Relaxed structures: I-42d ZnCN2(110) on Fd-3m C(111)

2 cells of ZnCN2(110) on 12 of C(111), with [1-1-1] along [2-31]; the film is strained by +1.1% and −2.8% in the plane and +0.0% along its normal. The learned potential PET-MAD placed the film on the substrate, for up to three pairs of terminations. DFT then relaxed up to 6 Å on each side of the interface, with the rest of the substrate held and the rest of the film rigid, and the same atoms of each slab alone.

The interface (192 C, 12 H, 48 N and 24 Zn atoms), relaxed in r2SCAN+rVV10:
276
Lattice="-1.2582 6.5379 0 -10.0658 0 0 0 0 46.08" pbc="T T F"
H -8.806 0.726 7.13
H -6.29 0.726 7.13
H -3.773 0.726 7.13
H -1.257 0.726 7.13
H -10.064 2.905 7.13
H -7.548 2.905 7.13
H -5.031 2.905 7.13
H -2.515 2.905 7.13
H -8.806 5.085 7.13
H -6.29 5.085 7.13
H -3.773 5.085 7.13
H -1.257 5.085 7.13
C -8.807 0.726 8.23
C -6.291 0.726 8.23
C -3.774 0.726 8.23
C -1.258 0.726 8.23
C -10.065 2.905 8.23
C -7.549 2.905 8.23
C -5.032 2.905 8.23
C -2.516 2.905 8.23
C -8.807 5.085 8.23
C -6.291 5.085 8.23
C -3.774 5.085 8.23
C -1.258 5.085 8.23
C -10.065 1.452 8.714
C -7.549 1.452 8.714
C -5.032 1.452 8.714
C -2.516 1.452 8.714
C -8.807 3.631 8.714
C -6.291 3.631 8.714
C -3.774 3.631 8.714
C -1.258 3.631 8.714
C -10.065 5.811 8.714
C -7.549 5.811 8.714
C -5.032 5.811 8.714
C -2.516 5.811 8.714
C -10.066 1.452 10.256
C -7.549 1.452 10.256
C -5.033 1.452 10.256
C -2.516 1.452 10.256
C -8.807 3.632 10.256
C -6.291 3.632 10.256
C -3.775 3.632 10.256
C -1.258 3.632 10.256
C -10.066 5.811 10.256
C -7.549 5.811 10.256
C -5.033 5.811 10.256
C -2.516 5.811 10.256
C -7.549 0 10.769
C -5.033 0 10.769
C -2.516 0 10.769
C 0 0 10.769
C -8.807 2.179 10.769
C -6.291 2.179 10.769
C -3.774 2.179 10.769
C -1.258 2.179 10.769
C -10.066 4.358 10.769
C -7.549 4.358 10.769
C -5.033 4.358 10.769
C -2.516 4.358 10.769
C -7.549 0 12.306
C -5.033 0 12.306
C -2.517 0 12.306
C 0 0 12.306
C -8.808 2.179 12.306
C -6.291 2.179 12.306
C -3.775 2.179 12.306
C -1.258 2.179 12.306
C -10.066 4.359 12.306
C -7.549 4.359 12.306
C -5.033 4.359 12.306
C -2.517 4.359 12.306
C -8.808 0.726 12.82
C -6.291 0.726 12.82
C -3.775 0.726 12.82
C -1.258 0.726 12.82
C -10.066 2.906 12.82
C -7.549 2.906 12.82
C -5.033 2.906 12.82
C -2.517 2.906 12.82
C -8.808 5.085 12.82
C -6.291 5.085 12.82
C -3.775 5.085 12.82
C -1.258 5.085 12.82
C -8.808 0.726 14.361
C -6.291 0.726 14.361
C -3.775 0.726 14.361
C -1.258 0.726 14.361
C -10.066 2.906 14.361
C -7.549 2.906 14.361
C -5.033 2.906 14.361
C -2.517 2.906 14.361
C -8.808 5.085 14.361
C -6.291 5.085 14.361
C -3.775 5.085 14.361
C -1.258 5.085 14.361
C -10.066 1.453 14.875
C -7.549 1.453 14.875
C -5.033 1.453 14.875
C -2.517 1.453 14.875
C -8.808 3.632 14.875
C -6.291 3.632 14.875
C -3.775 3.632 14.875
C -1.258 3.632 14.875
C -10.066 5.811 14.875
C -7.549 5.811 14.875
C -5.033 5.811 14.875
C -2.517 5.811 14.875
C -10.066 1.453 16.416
C -7.549 1.453 16.416
C -5.033 1.453 16.416
C -2.517 1.453 16.416
C -8.808 3.632 16.416
C -6.291 3.632 16.416
C -3.775 3.632 16.416
C -1.258 3.632 16.416
C -10.066 5.811 16.416
C -7.549 5.811 16.416
C -5.033 5.811 16.416
C -2.517 5.811 16.416
C -7.549 0 16.929
C -5.033 0 16.929
C -2.517 0 16.929
C 0 0 16.929
C -8.808 2.179 16.929
C -6.291 2.179 16.929
C -3.775 2.179 16.929
C -1.258 2.179 16.929
C -10.066 4.359 16.929
C -7.549 4.359 16.929
C -5.033 4.359 16.929
C -2.517 4.359 16.929
C -2.515 0.003 18.498
C -0.001 0 18.474
C -8.809 2.183 18.457
C -6.296 2.178 18.483
C -3.774 2.184 18.47
C -1.258 2.191 18.488
C -7.554 4.348 18.477
C -10.068 4.366 18.472
C -5.029 4.358 18.475
C -2.519 4.366 18.499
C -8.806 6.535 18.462
C -6.284 6.529 18.472
C -8.808 0.73 18.931
C -6.282 0.713 18.957
C -3.772 0.73 18.975
C -1.244 0.744 18.96
C -10.063 2.919 18.966
C -7.563 2.89 19.008
C -5.032 2.909 18.97
C -2.523 2.917 19.01
C -8.814 5.085 18.965
C -6.29 5.071 18.971
C -3.779 5.09 19.025
C -1.255 5.086 19.013
C -8.839 0.732 20.447
C -3.801 0.747 20.509
C -5.069 2.898 20.51
C -8.808 5.096 20.534
C -6.316 5.066 20.546
C -6.293 0.716 20.629
C -10.061 2.918 20.556
C -7.571 2.899 20.601
C -2.536 2.898 20.587
C -3.785 5.099 20.634
C -1.263 5.103 20.598
C -1.285 0.735 20.699
C -10.095 1.461 20.79
C -7.556 5.81 20.833
C -5.056 1.469 20.942
C -6.3 3.602 21.038
C -10.051 5.877 21.041
C -7.617 1.398 21.07
C -2.56 1.457 21.066
C -3.823 3.615 21.088
C -1.251 3.625 21.082
C -8.805 3.654 21.1
C -5.088 5.844 21.051
C -2.507 5.821 21.119
C -7.847 0.894 22.549
N -5.218 6.032 22.5
N -9.87 6.215 22.496
N -3.974 3.429 22.579
N -1.129 3.595 22.559
Zn -6.253 2.989 22.956
Zn -3.292 1.344 23.056
C -0.999 2.463 23.101
Zn -8.982 4.346 23.113
C -6.176 5.495 23.105
Zn -1.817 6.106 23.112
C -3.515 4.238 23.421
N -7.342 1.476 23.576
N -0.878 1.444 23.722
N -7 4.885 23.716
N -3.105 4.962 24.273
N -3.641 1.203 25.048
N -9.276 4.21 25.12
C -4.634 0.637 25.527
Zn -7.23 1.397 25.558
C -10.293 3.771 25.643
N -5.645 0.143 25.995
N -6.47 3.224 26.07
N -1.262 3.373 26.154
Zn -7.713 4.849 26.226
Zn -2.694 4.751 26.22
Zn -2.112 1.585 26.269
N -0.818 0.049 26.418
C -5.376 3.576 26.49
C -9.735 0.426 26.593
N -8.615 0.851 26.838
N -4.315 3.978 26.946
N -2.526 1.647 28.26
N -8.188 4.916 28.26
C -3.129 0.67 28.688
C -8.791 3.939 28.688
Zn -8.514 1.151 28.868
Zn -4.11 4.42 28.868
N -6.546 1.315 29.1
N -9.378 2.946 29.084
N -2.142 4.584 29.1
N -4.974 6.215 29.084
Zn -1.28 2.786 29.319
Zn -6.942 6.055 29.319
C -5.956 2.304 29.5
C -1.552 5.573 29.5
N -9.76 0.014 29.929
N -5.356 3.283 29.929
N -1.44 2.531 31.314
N -7.102 5.8 31.314
C -2.504 2.121 31.746
C -8.166 5.39 31.746
Zn -4.981 3.24 31.925
Zn -10.643 6.509 31.925
N -8.628 1.774 32.18
N -3.597 1.772 32.151
N -9.259 5.041 32.151
N -4.224 5.043 32.18
Zn -10.015 3.24 32.408
Zn -5.611 6.509 32.408
C -7.534 2.124 32.587
C -3.13 5.393 32.587
N -6.47 2.532 33.019
N -2.066 5.801 33.019
N -10.334 3.251 34.405
N -5.931 6.52 34.405
C -0.972 2.348 34.826
C -6.634 5.617 34.826
Zn -6.399 2.884 34.996
Zn -1.995 6.153 34.996
N -1.647 1.403 35.208
N -7.31 4.673 35.208
N -4.47 3.068 35.306
N -10.132 6.338 35.306
Zn -3.61 1.28 35.424
Zn -9.272 4.549 35.424
C -8.172 0.731 35.672
C -3.768 4 35.672
N -7.436 1.617 36.075
N -3.033 4.886 36.075
N -3.64 0.882 37.403
N -9.302 4.151 37.403
C -4.665 0.405 37.853
C -10.327 3.674 37.853
Zn -7.134 1.498 38.135
Zn -2.73 4.767 38.135
Zn -1.978 1.46 38.163
N -1.349 3.267 38.227
Zn -7.64 4.729 38.163
N -7.011 6.536 38.227
N -6.511 3.265 38.606
N -2.107 6.534 38.606
C -9.726 0.342 38.799
C -5.322 3.611 38.799
N -8.61 0.691 39.008
N -4.206 3.96 39.008

The strained slab of I-42d ZnCN2(110) alone (24 C, 48 N and 24 Zn atoms), relaxed in r2SCAN+rVV10:
96
Lattice="-1.2582 6.5379 0 -10.0658 0 0 0 0 30.24" pbc="T T F"
N -4.811 0.139 6.722
N -10.473 3.407 6.722
C -1.055 2.436 6.949
C -6.717 5.705 6.949
N -1.736 1.399 7.14
N -7.398 4.668 7.14
N -4.529 3.134 7.526
N -10.191 6.402 7.527
Zn -3.612 1.328 7.583
Zn -6.447 3.093 7.577
Zn -9.274 4.597 7.583
Zn -2.043 6.362 7.577
C -8.23 0.797 7.885
C -3.826 4.066 7.885
N -7.489 1.667 8.316
N -3.085 4.936 8.316
N -3.595 0.991 9.645
N -9.257 4.26 9.645
C -4.641 0.523 10.062
C -10.303 3.792 10.062
Zn -7.116 1.56 10.302
Zn -2.712 4.829 10.302
N -5.735 0.117 10.438
N -1.332 3.386 10.438
N -0.749 0.119 10.563
N -6.411 3.388 10.562
Zn -2.108 1.62 10.74
Zn -7.77 4.889 10.74
C -9.706 0.479 10.94
C -5.302 3.748 10.94
N -8.632 0.889 11.352
N -4.228 4.158 11.352
N -2.493 1.684 12.734
N -8.155 4.953 12.734
C -3.095 0.708 13.163
C -8.757 3.977 13.163
Zn -8.481 1.189 13.343
Zn -4.077 4.458 13.343
N -6.512 1.353 13.574
N -9.345 2.984 13.559
N -2.109 4.622 13.574
N -4.941 6.253 13.559
Zn -1.247 2.823 13.793
Zn -6.909 6.092 13.793
C -5.922 2.342 13.974
C -1.519 5.611 13.974
N -9.727 0.051 14.404
N -5.323 3.32 14.404
N -1.407 2.568 15.788
N -7.069 5.837 15.788
C -2.47 2.159 16.22
C -8.132 5.428 16.22
Zn -9.351 0.009 16.399
Zn -4.948 3.278 16.399
N -3.563 1.81 16.626
N -9.225 5.079 16.626
N -8.594 1.812 16.655
N -4.191 5.08 16.655
Zn -4.32 0.009 16.882
Zn -9.982 3.278 16.882
C -7.501 2.161 17.061
C -3.097 5.43 17.061
N -6.437 2.569 17.494
N -2.033 5.838 17.494
N -4.639 0.02 18.88
N -10.301 3.289 18.88
C -0.939 2.385 19.3
C -6.601 5.654 19.3
Zn -6.366 2.922 19.471
Zn -1.962 6.191 19.471
N -1.614 1.441 19.683
N -7.276 4.71 19.683
N -4.436 3.106 19.781
N -10.098 6.375 19.781
Zn -3.577 1.317 19.899
Zn -9.239 4.586 19.899
C -8.138 0.769 20.147
C -3.734 4.038 20.147
N -7.403 1.654 20.55
N -2.999 4.923 20.55
N -3.606 0.92 21.877
N -9.268 4.189 21.877
C -4.632 0.443 22.328
C -10.294 3.712 22.328
Zn -7.101 1.536 22.61
Zn -1.944 1.498 22.637
Zn -7.606 4.766 22.637
Zn -2.697 4.805 22.61
N -5.719 0.036 22.701
N -1.315 3.305 22.701
N -0.816 0.033 23.081
N -6.478 3.302 23.081
C -9.693 0.379 23.274
C -5.289 3.648 23.274
N -8.576 0.728 23.483
N -4.173 3.997 23.483
